Relaxed point defects in Cu2Ta4O11 (C2/c)

Each is one defect in a periodic cell, named by the atoms that it adds and removes. Nearby atoms may have rearranged, and its site needn't be the most stable one. Unless it was free, the lattice is the bulk crystal's, which may come from another functional.

One O vacancy (Cu12O65Ta24, charge +2), loosely relaxed in r2SCAN:
101
Lattice="-5.4088 -9.2907 0.0148 -5.4088 9.2907 0.0148 3.5856 0 -12.4559" pbc="T T T"
Cu -1.801 -3.147 -12.433
Ta 0.898 -1.557 -12.433
Cu -1.83 0.07 -12.424
Cu -1.807 6.156 -12.436
Ta -4.571 1.913 -12.225
O -5.813 0.621 -11.375
O -3.04 -5.404 -11.285
O -4.701 -3.134 -11.297
O -0.412 -2.599 -11.312
O 0.689 -0.031 -11.252
O -3.093 0.896 -11.34
O -0.449 3.608 -11.332
O -3.03 6.991 -11.291
O -4.656 3.36 -11.167
O -6.305 -1.58 -9.757
O -0.956 1.484 -9.717
O -0.898 -4.748 -9.594
Ta -4.685 -2.749 -9.465
O -2.723 -3.115 -9.394
O -4.065 -0.817 -9.353
O -1.38 -0.812 -9.367
Ta 0.673 0.339 -9.383
O -1.539 -7.146 -9.338
Ta -2.708 -5.619 -9.333
Ta -0.81 -2.721 -9.339
Ta -6.168 0.363 -9.302
Ta -2.745 0.657 -9.322
O 1.268 2.245 -9.309
O -2.677 3.043 -9.266
Ta -0.7 3.455 -9.284
O -1.29 5.402 -9.34
Ta -2.685 6.907 -9.327
O -2.736 9.127 -9.313
Ta -4.566 3.58 -9.157
O -3.948 5.37 -9.209
O -4.549 1.549 -9.076
O -4.478 -4.708 -9.01
O 0.867 -1.637 -9.018
O -2.42 -5.349 -7.369
O -0.748 -3.129 -7.449
O -4.941 -2.609 -7.391
O -6.08 -0.047 -7.448
O 0.309 0.471 -7.381
O -2.442 0.84 -7.365
O -0.694 3.031 -7.414
O -2.361 7.038 -7.351
O -5.008 3.615 -7.266
Cu 1.714 -0.138 -6.359
Ta -6.163 -1.643 -6.294
Cu -3.646 -6.168 -6.218
Ta -0.97 -4.578 -6.207
Cu -3.583 -3.12 -6.236
Cu -3.685 0.081 -6.199
Ta -0.902 1.505 -6.201
Cu -3.607 6.214 -6.217
Cu -3.647 3.03 -6.145
O -7.683 -0.533 -5.214
O -2.209 -3.571 -5.072
O -2.24 2.478 -5.061
O -4.817 5.33 -5.089
O -4.825 -7.01 -5.038
O -6.462 -3.004 -4.963
O -4.851 -0.808 -5.037
O -6.59 3.123 -5.01
O -0.969 0.002 -4.941
O -2.668 -1.393 -3.372
Ta -7.885 -0.398 -3.391
O -2.663 4.62 -3.442
O -8.225 1.571 -3.332
O -8.478 -2.354 -3.195
O -6.015 0.777 -3.179
Ta -6.589 2.746 -3.167
Ta -4.557 -6.675 -3.1
O -3.097 -5.327 -3.134
O -5.709 -5.199 -3.071
Ta -6.532 -3.405 -3.073
Ta -2.498 -3.379 -3.051
O -4.522 -2.868 -3.08
Ta -0.867 -0.449 -3.084
O -3.41 0.902 -3.05
Ta -2.645 2.615 -3.08
O -4.572 3.226 -3.129
Ta -4.482 5.421 -3.118
O -5.871 6.916 -3.111
Ta -4.542 -0.685 -3.043
O -9.782 -0.206 -2.875
O -0.871 1.595 -2.81
O -6.322 4.683 -2.708
O -6.4 -1.428 -2.552
O -2.532 -3.083 -1.186
O -2.501 3.07 -1.221
O -4.181 5.339 -1.155
O -4.172 -7.002 -1.137
O -6.786 -3.683 -1.087
O -4.212 -0.817 -1.086
O -1.369 -0.551 -1.121
O -6.836 2.457 -1.115
Cu -5.404 -9.245 0.002
Cu -5.473 -6.252 -0.026
Cu -5.397 2.993 -0.008
Ta -2.717 4.57 -0.01

One Cu vacancy (Cu11O66Ta24, charge -1), loosely relaxed in r2SCAN:
101
Lattice="-5.4088 -9.2907 0.0148 -5.4088 9.2907 0.0148 3.5856 0 -12.4559" pbc="T T T"
Ta -4.429 -4.691 -12.408
Cu -1.847 -3.032 -12.422
Cu -1.777 6.215 -12.426
O -0.423 -2.561 -11.313
O -5.857 0.524 -11.31
O -3.053 0.84 -11.304
O -0.423 3.624 -11.333
O -3.029 7.025 -11.292
O -3.053 -5.316 -11.234
O -4.743 -3.127 -11.222
O 0.696 -0.037 -11.233
O -4.734 3.066 -11.215
O -0.922 -4.707 -9.664
O -0.924 1.48 -9.692
O -6.343 -1.616 -9.649
Ta -4.685 -2.738 -9.363
Ta 0.723 0.367 -9.362
Ta -2.731 0.642 -9.372
Ta -4.684 3.46 -9.351
Ta -2.725 -5.556 -9.347
O -2.725 -3.17 -9.32
Ta -0.766 -2.73 -9.304
O -4.069 -0.845 -9.335
O -1.391 -0.844 -9.339
Ta -6.173 0.366 -9.299
O -6.797 2.253 -9.309
O 1.342 2.252 -9.338
O -2.725 3.014 -9.344
Ta -0.757 3.462 -9.334
O -4.059 5.347 -9.324
O -1.396 5.344 -9.341
Ta -2.727 6.83 -9.327
O -2.727 9.216 -9.325
O -4.53 -4.71 -8.953
O 0.886 -1.615 -8.994
O -4.526 1.481 -8.979
O -0.74 3.054 -7.456
O -2.401 -5.348 -7.354
O -0.713 -3.124 -7.434
O -6.14 -0.033 -7.427
O 0.398 0.524 -7.353
O -2.406 0.835 -7.386
O -2.411 7.019 -7.363
O -5.015 -2.56 -7.336
O -5.011 3.626 -7.336
Cu -3.613 -6.192 -6.214
Cu -3.615 -3.096 -6.225
Ta -6.32 -1.548 -6.207
Cu -3.607 -0.004 -6.232
Cu 1.791 0.001 -6.223
Ta -0.916 1.555 -6.23
Cu -3.616 3.098 -6.217
Ta -6.312 4.645 -6.198
Cu -3.622 6.2 -6.2
O -4.83 -7.035 -5.079
O -2.222 -3.618 -5.094
O -4.82 -0.822 -5.07
O -7.627 -0.535 -5.081
O -2.222 2.571 -5.096
O -6.501 -3.063 -4.99
O -1.111 0.029 -5.014
O -6.494 3.142 -4.976
O -4.825 5.363 -5.045
O -2.71 -1.477 -3.454
O -8.114 1.616 -3.463
O -2.707 4.714 -3.453
O -4.507 -9.22 -3.111
Ta -4.51 -6.826 -3.081
O -5.843 -5.343 -3.105
O -3.166 -5.346 -3.107
Ta -6.469 -3.459 -3.118
Ta -2.544 -3.457 -3.085
O -4.505 -3.016 -3.105
O -8.572 -2.252 -3.081
O -0.435 -2.253 -3.107
Ta -4.506 -0.636 -3.104
Ta -7.957 -0.358 -3.053
Ta -1.056 -0.365 -3.144
O -3.176 0.849 -3.108
O -5.838 0.852 -3.091
Ta -6.476 2.734 -3.099
Ta -2.549 2.735 -3.08
O -4.508 3.184 -3.087
Ta -4.502 5.553 -3.055
O -6.3 -1.478 -2.768
O -0.902 1.612 -2.785
O -6.309 4.714 -2.741
O -4.179 -7.071 -1.197
O -2.519 -3.056 -1.214
O -7.898 0.033 -1.195
O -2.498 3.13 -1.217
O -6.786 -3.617 -1.107
O -4.204 -0.829 -1.14
O -1.402 -0.53 -1.134
O -6.812 2.574 -1.1
O -4.179 5.355 -1.126
Ta -2.704 -1.546 0.004
Cu -5.457 -0.023 -0.004
Ta -8.208 1.594 -0.004
Cu -5.413 3.106 0.012
Cu -5.387 9.236 -0.011

One Ta vacancy (Cu12O66Ta23, charge -5), loosely relaxed in r2SCAN:
101
Lattice="-5.4088 -9.2907 0.0148 -5.4088 9.2907 0.0148 3.5856 0 -12.4559" pbc="T T T"
Ta -4.423 -4.663 -12.409
Cu -1.774 3.035 -12.25
Cu -1.332 -5.967 -12.092
O -0.462 -2.539 -11.291
O -6.127 0.445 -11.297
O -2.719 0.805 -11.288
O -4.93 3.419 -11.264
O -3.08 7.024 -11.328
O -2.968 -5.35 -11.231
O -4.663 -3.137 -11.208
O 0.688 -0.032 -11.237
O -0.323 3.628 -11.249
O -6.303 -1.687 -9.635
O -0.828 1.582 -9.58
O -1.029 -4.644 -9.505
Ta -6.065 0.333 -9.491
Ta -2.687 0.766 -9.498
Ta -4.738 3.492 -9.494
O -4.127 -0.73 -9.414
O -2.731 3.012 -9.429
Ta -2.737 6.898 -9.364
O -3.924 -7.146 -9.291
Ta -2.718 -5.68 -9.262
O -2.691 -2.869 -9.302
Ta -4.574 -2.669 -9.333
O -1.249 -0.736 -9.296
Ta 0.705 0.326 -9.345
O -6.727 2.259 -9.289
Ta -0.799 3.556 -9.274
O -1.518 5.319 -9.345
O -4.142 5.429 -9.318
O -2.715 9.093 -9.344
Ta -0.729 -2.696 -9.194
O -4.505 1.535 -9.082
O -4.482 -4.688 -8.998
O 0.905 -1.599 -8.872
O -6.163 -0.049 -7.451
O -0.781 -3.069 -7.354
O -4.963 -2.542 -7.367
O -2.378 0.866 -7.364
O -0.732 3.122 -7.415
O -2.393 6.974 -7.374
O -2.448 -5.367 -7.317
O 0.438 0.565 -7.328
O -5.028 3.659 -7.326
Ta -6.362 -1.463 -6.26
Cu -3.59 -0.005 -6.277
Cu -3.643 3.051 -6.253
Cu -3.652 -6.184 -6.155
Cu -3.616 -3.094 -6.215
Cu -9.003 0.046 -6.161
Ta -0.915 1.549 -6.223
Ta -6.282 4.562 -6.154
Cu -3.62 6.197 -6.215
O -4.86 -7.058 -5.067
O -2.271 -3.649 -5.062
O -6.454 -3.122 -5.075
O -4.789 -0.823 -5.111
O -7.617 -0.56 -5.089
O -2.266 2.532 -5.116
O -4.843 5.416 -5.055
O -1.097 -0.024 -5.031
O -6.481 3.148 -4.963
O -2.731 4.698 -3.573
O -2.754 -1.503 -3.431
O -8.14 1.564 -3.334
Ta -6.507 -3.495 -3.235
Ta -4.518 -0.511 -3.166
Ta -1.028 -0.458 -3.171
O -5.987 -5.455 -3.135
Ta -2.661 -3.523 -3.097
O -4.545 -3.323 -3.127
O -8.501 -2.331 -3.099
O -5.92 0.84 -3.123
O -3.314 0.955 -3.137
Ta -2.532 2.773 -3.099
O -4.52 3.297 -3.084
Ta -4.499 5.491 -3.065
O -5.715 7.071 -3.085
O -4.504 -9.204 -3.004
O -3.108 -5.462 -3.016
Ta -4.55 -6.957 -2.934
O -6.206 -1.548 -2.923
Ta -7.906 -0.393 -2.921
O -0.999 1.517 -2.866
Ta -6.579 2.766 -2.923
O -6.341 4.787 -2.78
O -2.571 -3.054 -1.221
O -4.268 -0.843 -1.198
O -1.503 -0.529 -1.196
O -2.514 3.132 -1.208
O -4.516 -7 -1.144
O -6.769 -3.656 -1.138
O -7.719 -0.323 -1.15
O -6.518 2.654 -1.117
O -4.153 5.369 -1.102
Cu -5.909 -0.234 -0.339
Cu -0.051 0.063 -0.197
Cu -5.405 -3.104 0.013
Ta -2.812 -1.528 -0.02
Cu -5.409 6.201 0.011

One Ta vacancy (Cu12O66Ta23, charge -4, atomic moments summing to 1 μB), loosely relaxed in r2SCAN:
101
Lattice="-5.4088 -9.2907 0.0148 -5.4088 9.2907 0.0148 3.5856 0 -12.4559" pbc="T T T"
Ta -4.427 -4.664 -12.405
Cu -1.766 3.031 -12.253
Cu -1.301 -6.05 -12.078
O -0.473 -2.524 -11.302
O -6.134 0.457 -11.298
O -2.732 0.803 -11.284
O -4.965 3.387 -11.254
O -3.081 7.03 -11.334
O -2.945 -5.375 -11.244
O -4.66 -3.142 -11.206
O 0.676 -0.031 -11.24
O -0.321 3.624 -11.246
O -6.304 -1.685 -9.639
O -0.837 1.584 -9.578
O -1.034 -4.645 -9.516
Ta -6.07 0.337 -9.486
Ta -2.691 0.768 -9.48
Ta -4.742 3.49 -9.475
O -4.128 -0.727 -9.41
O -2.739 3.011 -9.437
Ta -2.74 6.9 -9.367
O -3.925 -7.145 -9.287
O -2.694 -2.87 -9.3
Ta -4.573 -2.666 -9.332
O -1.257 -0.733 -9.295
Ta 0.703 0.328 -9.348
O -6.73 2.265 -9.293
Ta -0.803 3.56 -9.27
O -1.527 5.319 -9.345
O -4.15 5.427 -9.326
O -2.717 9.094 -9.347
Ta -2.725 -5.677 -9.247
Ta -0.733 -2.697 -9.196
O -4.508 1.534 -9.065
O -4.486 -4.688 -9
O 0.901 -1.598 -8.878
O -6.172 -0.049 -7.451
O -0.78 -3.071 -7.358
O -4.966 -2.541 -7.366
O -2.379 0.865 -7.373
O -0.738 3.124 -7.413
O -2.398 6.976 -7.376
O -2.447 -5.367 -7.313
O 0.441 0.567 -7.327
O -5.033 3.657 -7.337
Ta -6.367 -1.47 -6.267
Cu -3.592 -0.004 -6.283
Cu -3.645 3.053 -6.255
Cu -3.649 -6.186 -6.151
Cu -3.618 -3.096 -6.214
Cu -9.001 0.043 -6.158
Ta -0.915 1.548 -6.223
Cu -3.62 6.196 -6.215
Ta -6.279 4.569 -6.147
O -4.859 -7.059 -5.06
O -2.269 -3.651 -5.063
O -6.456 -3.12 -5.071
O -4.79 -0.824 -5.117
O -7.612 -0.559 -5.075
O -2.268 2.53 -5.117
O -4.839 5.413 -5.052
O -1.092 -0.026 -5.033
O -6.472 3.148 -4.963
O -2.728 4.697 -3.567
O -2.749 -1.504 -3.43
O -8.135 1.565 -3.351
Ta -6.503 -3.494 -3.233
Ta -4.51 -0.515 -3.184
Ta -1.023 -0.461 -3.176
O -5.979 -5.458 -3.137
Ta -2.664 -3.527 -3.097
O -4.542 -3.321 -3.129
O -8.494 -2.329 -3.086
O -5.915 0.834 -3.12
O -3.312 0.953 -3.143
Ta -2.53 2.77 -3.096
O -4.518 3.296 -3.082
Ta -4.496 5.489 -3.062
O -5.707 7.071 -3.085
O -4.495 -9.204 -2.996
Ta -4.546 -6.959 -2.955
O -3.108 -5.465 -3.021
O -6.201 -1.546 -2.912
Ta -7.901 -0.391 -2.937
O -0.991 1.515 -2.869
Ta -6.574 2.763 -2.928
O -6.34 4.784 -2.775
O -4.506 -6.997 -1.153
O -2.576 -3.05 -1.223
O -4.289 -0.818 -1.187
O -1.504 -0.526 -1.199
O -7.673 -0.287 -1.155
O -2.504 3.13 -1.205
O -6.762 -3.667 -1.127
O -6.509 2.643 -1.117
O -4.155 5.359 -1.095
Cu -5.93 -0.145 -0.352
Cu -0.057 0.066 -0.193
Cu -5.411 -3.096 0.014
Ta -2.807 -1.528 -0.024
Cu -5.412 6.195 0.012

One interstitial O atom (Cu12O67Ta24, charge -2), loosely relaxed in r2SCAN:
103
Lattice="-5.4088 -9.2907 0.0148 -5.4088 9.2907 0.0148 3.5856 0 -12.4559" pbc="T T T"
Ta 0.858 -1.544 -12.439
Cu 2.901 0.789 -12.09
O -2.963 -5.179 -11.398
O -0.429 -2.645 -11.36
O -5.88 0.537 -11.334
O -3.003 0.846 -11.333
O -0.487 3.662 -11.32
O -3.013 7.009 -11.322
O -4.706 -3.11 -11.242
O 0.621 -0.155 -11.187
O -4.721 3.051 -11.239
O 2.011 1.802 -10.632
O -1.019 -4.769 -9.657
O -6.249 -1.739 -9.658
O -0.748 1.549 -9.629
Ta -2.733 -5.967 -9.532
Ta -4.521 -2.797 -9.366
O -1.433 -0.873 -9.397
O -4.09 -0.807 -9.387
Ta 1.001 0.52 -9.356
Ta -2.579 0.637 -9.402
O -2.744 2.992 -9.409
Ta -4.762 3.421 -9.352
Ta -2.734 6.894 -9.364
O -2.674 -2.987 -9.326
Ta -0.703 -2.759 -9.324
O -7.961 -0.253 -9.277
Ta -5.938 0.217 -9.323
O -6.549 2.173 -9.261
O -1.53 5.312 -9.255
O -4.167 5.39 -9.346
O -4.46 -4.859 -9.178
Ta -0.884 3.547 -9.24
O 0.9 -1.537 -9.038
O -4.401 1.449 -8.981
O -3.73 -7.2 -8.333
O -2.36 -5.34 -7.485
O -0.68 -3.109 -7.442
O -5.002 -2.663 -7.379
O -6.018 -0.096 -7.416
O -2.407 0.808 -7.398
O -0.787 3.086 -7.404
O -2.412 7.016 -7.363
O 0.301 0.368 -7.334
O -4.976 3.639 -7.326
Cu -3.661 -6.345 -6.439
Ta -1.021 -4.694 -6.316
Cu -3.675 0.044 -6.259
Cu -3.686 6.224 -6.261
Cu -3.624 -3.152 -6.232
Ta -6.318 -1.612 -6.233
Ta -0.912 1.449 -6.247
Cu -3.592 3.122 -6.204
Cu -3.676 9.165 -6.222
O -4.825 -7.042 -5.103
O -2.223 -3.625 -5.106
O -4.816 -0.855 -5.076
O -7.623 -0.558 -5.113
O -2.22 2.551 -5.087
O -4.847 5.37 -5.089
O -6.463 -3.081 -4.985
O -6.492 3.144 -4.996
O -1.12 0.058 -4.947
O -2.702 -1.464 -3.453
O -8.101 1.604 -3.49
O -2.689 4.73 -3.467
Ta -4.488 -6.837 -3.181
Ta -4.508 5.563 -3.19
O -4.517 -9.176 -3.109
O -3.134 -5.359 -3.117
O -5.793 -5.328 -3.115
Ta -6.433 -3.471 -3.093
Ta -2.522 -3.447 -3.09
O -4.483 -3.012 -3.095
O -0.451 -2.232 -3.089
Ta -4.51 -0.627 -3.128
Ta -7.972 -0.372 -3.1
O -3.159 0.85 -3.075
O -5.813 0.865 -3.127
Ta -6.475 2.745 -3.124
Ta -2.553 2.744 -3.112
O -4.502 3.191 -3.124
O -3.211 7.069 -3.15
Ta -1.074 -0.34 -3.045
O -6.307 -1.474 -2.781
O -0.889 1.654 -2.772
O -6.29 4.723 -2.772
O -4.188 -7.024 -1.185
O -2.471 -3.066 -1.227
O -4.198 -0.846 -1.168
O -7.915 0.034 -1.234
O -2.509 3.152 -1.227
O -4.199 5.379 -1.192
O -6.845 -3.606 -1.147
O -1.407 -0.449 -1.074
O -6.82 2.556 -1.13
Cu -5.38 -6.082 -0.096
Cu -5.418 -3.194 0.001
Cu -5.391 0.008 -0.024
Ta -8.189 1.513 0.013
Cu -5.452 3.109 0.005
Ta -2.786 4.647 0.004
Cu -5.46 6.123 -0.04

One interstitial O atom (Cu12O67Ta24, charge -1, atomic moments summing to 1 μB), loosely relaxed in r2SCAN:
103
Lattice="-5.4088 -9.2907 0.0148 -5.4088 9.2907 0.0148 3.5856 0 -12.4559" pbc="T T T"
Cu 1.648 1.33 -12.387
Ta 0.841 4.676 -12.426
O -2.896 -5.167 -11.379
O -0.446 -2.609 -11.355
O -3.01 6.996 -11.371
O -5.704 0.504 -11.295
O -2.948 0.877 -11.318
O -4.702 3.078 -11.26
O -0.46 3.656 -11.304
O -4.671 -3.152 -11.206
O 0.717 -0.1 -11.243
O 1.817 1.95 -10.565
O -6.23 -1.731 -9.682
O -0.994 -4.739 -9.631
O -0.733 1.542 -9.597
Ta -2.712 -5.887 -9.474
O -1.424 -0.868 -9.389
O -7.951 -0.219 -9.367
Ta -5.944 0.233 -9.354
Ta -2.582 0.638 -9.394
O -2.736 3.005 -9.398
Ta -4.743 3.427 -9.384
O -4.148 5.411 -9.367
Ta -2.716 6.91 -9.415
O -2.664 -2.999 -9.291
Ta -4.517 -2.782 -9.311
Ta -0.685 -2.738 -9.292
O -4.071 -0.808 -9.349
Ta 1.005 0.538 -9.296
O -6.556 2.195 -9.342
Ta -0.884 3.554 -9.254
O -1.508 5.329 -9.276
O -4.45 -4.866 -9.127
O 0.917 -1.511 -9.077
O -4.403 1.462 -8.967
O -3.595 -7.245 -8.271
O -2.333 -5.303 -7.454
O -0.635 -3.081 -7.421
O -4.994 -2.669 -7.359
O -6.033 -0.108 -7.428
O -2.404 0.813 -7.382
O -0.765 3.079 -7.405
O -2.416 7.026 -7.406
O 0.306 0.379 -7.327
O -4.945 3.651 -7.336
Cu -3.611 -6.404 -6.462
Ta -0.944 -4.693 -6.302
Cu -3.656 -0.004 -6.261
Cu -3.667 6.227 -6.279
Cu -3.587 -3.12 -6.226
Ta -6.348 -1.599 -6.25
Ta -0.929 1.468 -6.236
Cu -3.574 3.115 -6.199
Cu -3.685 9.144 -6.213
O -4.8 -7.045 -5.11
O -2.191 -3.628 -5.108
O -4.822 -0.892 -5.09
O -7.627 -0.573 -5.113
O -2.217 2.546 -5.058
O -4.804 5.374 -5.072
O -6.5 -3.113 -5.002
O -6.476 3.149 -5.001
O -1.106 0.055 -4.946
O -2.692 -1.489 -3.474
O -8.095 1.601 -3.497
O -2.699 4.678 -3.399
Ta -4.495 -6.869 -3.167
Ta -4.497 5.577 -3.166
O -4.493 -9.172 -3.098
O -5.785 -5.353 -3.109
O -3.133 -5.381 -3.121
Ta -6.443 -3.496 -3.13
Ta -2.54 -3.48 -3.123
O -4.484 -3.04 -3.116
O -8.583 -2.246 -3.127
Ta -4.51 -0.666 -3.147
Ta -7.932 -0.368 -3.091
Ta -1.057 -0.366 -3.055
O -5.861 0.808 -3.147
O -3.196 0.834 -3.099
Ta -6.471 2.731 -3.113
Ta -2.57 2.702 -3.095
O -4.506 3.129 -3.085
O -5.806 7.079 -3.022
O -6.301 -1.516 -2.784
O -0.894 1.629 -2.782
O -6.282 4.725 -2.797
O -2.447 -3.066 -1.25
O -4.181 -7.056 -1.169
O -6.838 -3.662 -1.151
O -4.233 -0.89 -1.176
O -7.87 0.027 -1.23
O -4.17 5.314 -1.181
O -1.565 -0.35 -1.126
O -6.776 2.555 -1.138
O -2.467 2.969 -1.11
Cu -5.456 6.069 -0.057
Cu -5.306 -6.094 -0.041
Cu -5.426 -3.214 0.016
Ta -2.749 -1.604 -0.007
Cu -5.392 0.006 -0.036
Ta -8.162 1.501 0.013
Cu -5.418 3.101 0.013

One interstitial Cu atom (Cu13O66Ta24, charge +1), loosely relaxed in r2SCAN:
103
Lattice="-5.4088 -9.2907 0.0148 -5.4088 9.2907 0.0148 3.5856 0 -12.4559" pbc="T T T"
Cu -1.888 -9.17 -12.415
Cu -1.905 -6.367 -12.399
Ta -4.534 -4.514 -12.393
Cu -1.835 -3.045 -12.421
Ta 0.904 -1.642 -12.446
Cu -1.784 0.026 -12.431
Ta -4.505 1.505 -12.405
Cu 0.939 1.564 -12.419
Cu -1.764 2.99 -12.43
Cu -1.818 6.198 -12.422
O -3.037 -5.351 -11.287
O -0.425 -2.531 -11.304
O 0.746 0.063 -11.298
O -5.85 0.513 -11.269
O -3.031 0.787 -11.266
O -0.418 3.648 -11.314
O -3.019 7.022 -11.259
O -4.699 -3.103 -11.154
O -4.703 3.035 -11.214
O -0.913 -4.702 -9.697
O -0.907 1.484 -9.715
O -6.322 -1.632 -9.595
O -2.74 -9.223 -9.322
Ta -2.734 -5.494 -9.33
O -2.675 -3.214 -9.287
Ta -4.601 -2.662 -9.251
Ta -0.687 -2.748 -9.257
O -3.922 -0.882 -9.266
O -1.289 -0.817 -9.298
Ta -6.247 0.389 -9.286
Ta 0.708 0.365 -9.316
Ta -2.694 0.673 -9.289
O -6.757 2.316 -9.3
O 1.312 2.306 -9.331
O -2.732 2.929 -9.304
Ta -4.718 3.406 -9.346
Ta -0.733 3.436 -9.299
O -1.49 5.245 -9.322
O -4.111 5.335 -9.296
Ta -2.688 6.733 -9.296
O -4.538 -4.669 -8.954
O 0.954 -1.606 -9.035
O -4.54 1.431 -8.97
O -0.677 -3.133 -7.403
O -6.154 -0.04 -7.413
O -0.725 3.058 -7.423
O -2.403 7.015 -7.354
O -2.399 -5.359 -7.35
O -5.004 -2.56 -7.296
O 0.424 0.554 -7.343
O -2.386 0.829 -7.332
O -5.002 3.597 -7.32
Cu -3.595 -6.211 -6.195
Cu -3.603 -3.086 -6.186
Ta -6.337 -1.515 -6.173
Cu -9.006 0.041 -6.175
Cu -3.582 -0.024 -6.176
Ta -0.896 1.565 -6.189
Cu -3.595 3.109 -6.193
Ta -6.306 4.594 -6.206
Cu -3.593 6.153 -6.202
O -2.206 -3.646 -5.087
O -2.206 2.585 -5.059
O -4.805 -7.037 -5.037
O -6.525 -3.073 -4.973
O -4.826 -0.839 -5.045
O -7.633 -0.525 -5.048
O -1.096 0.035 -4.999
O -6.492 3.122 -4.957
O -4.803 5.326 -5.045
O -2.735 -1.494 -3.451
O -8.095 1.576 -3.396
O -2.687 4.722 -3.356
O -4.534 -9.211 -3.085
Ta -4.485 -6.871 -3.064
O -5.854 -5.391 -3.062
O -3.149 -5.383 -3.086
Ta -6.412 -3.476 -3.12
Ta -2.526 -3.481 -3.111
O -4.49 -3.091 -3.091
O -0.486 -2.286 -3.118
Ta -4.508 -0.613 -3.074
Ta -1.1 -0.375 -3.128
O -3.125 0.84 -3.084
O -5.758 0.884 -3.067
Ta -6.46 2.719 -3.082
Ta -2.509 2.752 -3.073
O -4.483 3.207 -3.074
Ta -4.525 5.526 -3.101
O -3.244 7.043 -3.1
Ta -8.014 -0.416 -3.032
O -6.306 -1.488 -2.755
O -0.894 1.603 -2.737
O -6.307 4.692 -2.692
O -2.507 -3.07 -1.21
O -7.93 -0.011 -1.171
O -4.199 -7.077 -1.108
O -6.796 -3.618 -1.093
O -4.183 -0.85 -1.126
O -1.389 -0.549 -1.116
O -6.783 2.517 -1.077
O -2.518 3.055 -1.11
O -4.193 5.373 -1.113

One interstitial Ta atom (Cu12O66Ta25, charge +5), loosely relaxed in r2SCAN:
103
Lattice="-5.4088 -9.2907 0.0148 -5.4088 9.2907 0.0148 3.5856 0 -12.4559" pbc="T T T"
Cu 0.841 -4.647 -12.438
Cu -1.824 -0.042 -12.411
Cu -1.547 -5.982 -12.319
O -0.529 3.964 -11.477
Ta -1.165 5.947 -11.537
O -2.86 6.909 -11.367
O -0.319 -2.562 -11.26
O -5.842 0.551 -11.326
O -3.03 0.852 -11.304
O -4.774 3.159 -11.274
O -2.959 -5.414 -11.196
O -4.693 -3.057 -11.237
O 0.801 -0.086 -11.179
O -6.296 -1.734 -9.823
O -0.922 1.565 -9.841
O -1.545 5.284 -9.693
O -0.96 -4.733 -9.577
O -2.642 -2.947 -9.356
Ta -6.18 0.337 -9.363
O -1.587 -7.182 -9.278
Ta -0.702 -2.705 -9.29
O -4.075 -0.705 -9.325
O -1.281 -0.703 -9.317
Ta 0.62 0.367 -9.316
Ta -2.728 0.788 -9.309
O 1.208 2.294 -9.282
O -2.708 3.01 -9.346
Ta -0.696 3.442 -9.253
Ta -4.634 3.551 -9.331
O -4.1 5.466 -9.322
O -2.728 9.065 -9.316
Ta -2.719 -5.66 -9.157
Ta -4.46 -2.596 -9.202
Ta -2.778 6.961 -9.169
O -4.516 -4.633 -9.065
O -4.596 1.573 -9.067
O 0.867 -1.562 -8.8
O -6.114 -0.143 -7.51
O -0.735 -3.107 -7.415
O -2.415 0.944 -7.383
O -0.796 3.178 -7.438
O -4.961 3.678 -7.37
O -2.252 6.834 -7.371
O -2.387 -5.31 -7.297
O -4.876 -2.545 -7.328
O 0.38 0.629 -7.33
Cu -3.607 -9.213 -6.23
Cu -3.505 -3.061 -6.172
Ta -6.242 -1.486 -6.152
Cu -3.521 0.011 -6.187
Ta -0.899 1.599 -6.165
Cu -3.577 3.192 -6.223
Cu -3.569 -6.151 -6.142
Ta -6.183 4.726 -6.146
Cu -3.337 5.943 -6.09
O -7.614 -0.54 -5.155
O -4.832 -6.997 -5.074
O -4.756 -0.846 -5.066
O -2.242 2.636 -5.051
O -2.125 -3.605 -5.047
O -6.522 -3.117 -5.05
O -1.166 0.075 -5.026
O -6.429 3.149 -5.011
O -4.737 5.387 -4.961
O -8.114 1.618 -3.526
O -2.685 -1.491 -3.379
Ta -6.366 -3.525 -3.21
Ta -6.484 2.731 -3.163
O -2.71 4.732 -3.237
O -3.27 7.158 -3.15
O -4.523 -9.125 -3.133
Ta -4.482 -6.849 -3.071
O -3.053 -5.371 -3.099
O -5.679 -5.296 -3.142
Ta -2.442 -3.463 -3.079
O -4.444 -2.968 -3.103
O -0.485 -2.23 -3.054
Ta -4.521 -0.717 -3.066
Ta -7.919 -0.327 -3.123
Ta -1.083 -0.288 -3.146
O -5.918 0.76 -3.108
O -3.143 0.77 -3.087
Ta -2.656 2.681 -3.113
O -4.524 2.985 -3.044
Ta -4.481 5.699 -3.008
O -6.331 -1.544 -2.793
O -0.924 1.675 -2.754
O -6.21 4.704 -2.696
O -7.949 -0.002 -1.22
O -2.511 3.072 -1.16
O -4.168 -7.017 -1.134
O -6.654 -3.615 -1.118
O -2.505 -3.157 -1.113
O -4.186 -0.875 -1.088
O -1.37 -0.514 -1.113
O -6.801 2.531 -1.12
O -4.219 5.612 -0.935
Ta -7.735 -4.758 -0.051
Cu -5.471 3.238 -0.054
Cu -5.409 -9.195 -0.019
Cu -5.206 -3.205 -0.003
Ta -2.652 -1.469 -0.016
Ta -8.06 1.451 -0.029
